Relaxed structures from a DFT study of these cases:
- bulk wurtzite Al0.67Sc0.33N; ordered alloy with zigzag chains of the rarer cation, at -2% biaxial strain in its (0001) plane
- bulk rock-salt TiN; stress-free
- a shorted capacitor of wurtzite Al0.67Sc0.33N (0001) between Ti-ended TiN(111) electrodes; 8 cation planes thick, ordered alloy with zigzag chains of the rarer cation, at -2% biaxial strain, rock-salt TiN strained to fit the film, abrupt single-domain model

They can include metastable forms, forms that only their symmetry keeps from distorting, and reference structures, such as a clean host or a free molecule. Many lattices were held, and may come from another functional. Learned potentials proposed many of the starting structures, and made any amorphous part.

A periodic stack of film and electrode (16 Al, 36 N, 8 Sc and 16 Ti atoms), relaxed in r2SCAN+rVV10 with its third lattice vector free:
76
Lattice="5.5237 0 0 -2.7618 4.807 0 0.223 0.0024 30.4988" pbc="T T T"
N 2.905 1.796 1.779
N 0.143 3.01 1.785
N 2.636 4.805 2.101
Sc -0.815 4.806 2.363
Al -0.902 1.652 2.521
Al 1.861 3.15 2.522
N 4.535 1.759 4.371
N 1.774 3.041 4.372
N -0.732 4.804 4.494
Sc 2.743 4.804 4.932
Al 2.795 1.63 5.038
Al 0.033 3.169 5.037
N 2.867 1.731 6.904
N 0.105 3.067 6.903
N 2.653 4.802 7.057
Sc -0.843 4.802 7.54
Al 4.62 1.634 7.561
Al 1.858 3.164 7.561
N 4.544 1.732 9.433
N 1.781 3.064 9.433
N -0.768 4.802 9.65
Al 2.796 1.644 10.108
Al 0.034 3.153 10.108
Sc 2.717 4.801 10.094
N 2.879 1.741 11.975
N 0.117 3.053 11.975
N 2.653 4.8 12.21
Sc -0.817 4.8 12.615
Al 4.618 1.648 12.661
Al 1.856 3.145 12.662
N 4.529 1.752 14.525
N 1.767 3.04 14.525
N -0.747 4.799 14.729
Sc 2.717 4.8 15.114
Al 2.793 1.64 15.214
Al 0.031 3.152 15.214
N 2.864 1.749 17.089
N 0.103 3.044 17.089
N 2.605 4.802 17.195
Sc -0.873 4.8 17.741
Al 4.614 1.618 17.758
Al 1.853 3.177 17.755
Ti 1.955 4.793 20.304
Ti 0.538 2.408 20.356
Ti 3.291 2.378 20.354
Ti -0.831 4.795 20.51
N 0.535 0.804 21.598
N 3.33 0.793 21.598
N -0.844 3.182 21.606
N 1.924 3.201 21.584
Ti 1.928 1.603 22.856
Ti 4.689 1.596 22.858
Ti 0.552 3.998 22.856
Ti 3.301 4.001 22.857
N 0.545 2.4 24.166
N 3.305 2.398 24.173
N -0.838 4.804 24.152
N 1.925 4.802 24.174
Ti 0.546 0.796 25.473
Ti 3.296 0.787 25.472
Ti -0.837 3.207 25.47
Ti 1.917 3.197 25.466
N 1.938 1.596 26.739
N 4.676 1.602 26.707
N 0.532 3.995 26.732
N 3.303 4.032 26.713
Ti 4.675 0.005 27.924
Ti 0.542 2.386 27.931
Ti 3.316 2.469 27.934
Ti -0.827 4.805 27.99
N 4.676 1.747 29.581
N 1.904 3.052 29.564
N -0.599 4.805 30.161
Al 2.958 1.637 30.437
Al 0.191 3.162 30.445
Sc 2.891 4.802 30.462
